Relaxed structures: Cs2AuSb

In Cs2AuSb, a fraction x of the Sb atoms was replaced by P. Every composition used one cell of 8 atoms with 2 of these sites, and the atoms and the lattice relaxed.

Cs2AuSb (Cmcm), relaxed in LDA (Quantum ESPRESSO):
{"group": "Cmcm", "cell": {"a": 11.286, "b": 7.785, "c": 6.862}, "sites": [["Au", "4a", 0, 0, 0], ["Cs", "8g", 0.1671, 0.3208, 0.25], ["Sb", "4c", 0, 0.255, 0.75]]}

Cs2AuSb (Cmcm), relaxed in LAK (VASP):
{"group": "Cmcm", "cell": {"a": 11.832, "b": 8.026, "c": 7.57}, "sites": [["Au", "4a", 0, 0, 0], ["Cs", "8g", 0.1656, 0.3192, 0.25], ["Sb", "4c", 0, 0.2401, 0.75]]}

Cs2AuSb (Cmcm), relaxed in rMS-RPBEl (VASP):
{"group": "Cmcm", "cell": {"a": 12.096, "b": 8.022, "c": 7.719}, "sites": [["Au", "4a", 0, 0, 0], ["Cs", "8g", 0.1652, 0.3168, 0.25], ["Sb", "4c", 0, 0.2268, 0.75]]}

Cs4Au2SbP (Amm2), relaxed in LDA (Quantum ESPRESSO):
{"group": "Amm2", "cell": {"a": 6.679, "b": 10.973, "c": 7.571}, "sites": [["Au", "4c", 0.277, 0, 0.0127], ["Cs", "4d", 0, 0.1646, 0.3247], ["Cs", "4e", 0.5, 0.173, 0.6531], ["P", "2b", 0.5, 0, 0.2541], ["Sb", "2a", 0, 0, 0.7651]]}

Cs4Au2SbP (Amm2), relaxed in LAK (VASP):
{"group": "Amm2", "cell": {"a": 7.263, "b": 11.457, "c": 7.834}, "sites": [["Au", "4c", 0.2733, 0, 0.0152], ["Cs", "4d", 0, 0.1643, 0.3264], ["Cs", "4e", 0.5, 0.1722, 0.6503], ["P", "2b", 0.5, 0, 0.2386], ["Sb", "2a", 0, 0, 0.7777]]}

Cs4Au2SbP (Amm2), relaxed in rMS-RPBEl (VASP):
{"group": "Amm2", "cell": {"a": 7.408, "b": 11.69, "c": 7.859}, "sites": [["Au", "4c", 0.273, 0, 0.0143], ["Cs", "4d", 0, 0.1643, 0.3213], ["Cs", "4e", 0.5, 0.171, 0.6557], ["P", "2b", 0.5, 0, 0.2269], ["Sb", "2a", 0, 0, 0.7904]]}

Cs2AuP (Cmcm), relaxed in r2SCAN (our DFT code):
{"group": "Cmcm", "cell": {"a": 10.958, "b": 7.664, "c": 6.698}, "sites": [["Au", "4a", 0, 0, 0], ["Cs", "8g", 0.1709, 0.3497, 0.25], ["P", "4c", 0, 0.2246, 0.75]]}

Cs2AuP (Cmcm), relaxed in PBEsol (our DFT code):
{"group": "Cmcm", "cell": {"a": 10.777, "b": 7.609, "c": 6.487}, "sites": [["Au", "4a", 0, 0, 0], ["Cs", "8g", 0.1711, 0.3505, 0.25], ["P", "4c", 0, 0.2304, 0.75]]}

Cs2AuP (Cmcm), relaxed in LDA (Quantum ESPRESSO):
{"group": "Cmcm", "cell": {"a": 10.593, "b": 7.523, "c": 6.264}, "sites": [["Au", "4a", 0, 0, 0], ["Cs", "8g", 0.1716, 0.3509, 0.25], ["P", "4c", 0, 0.2371, 0.75]]}
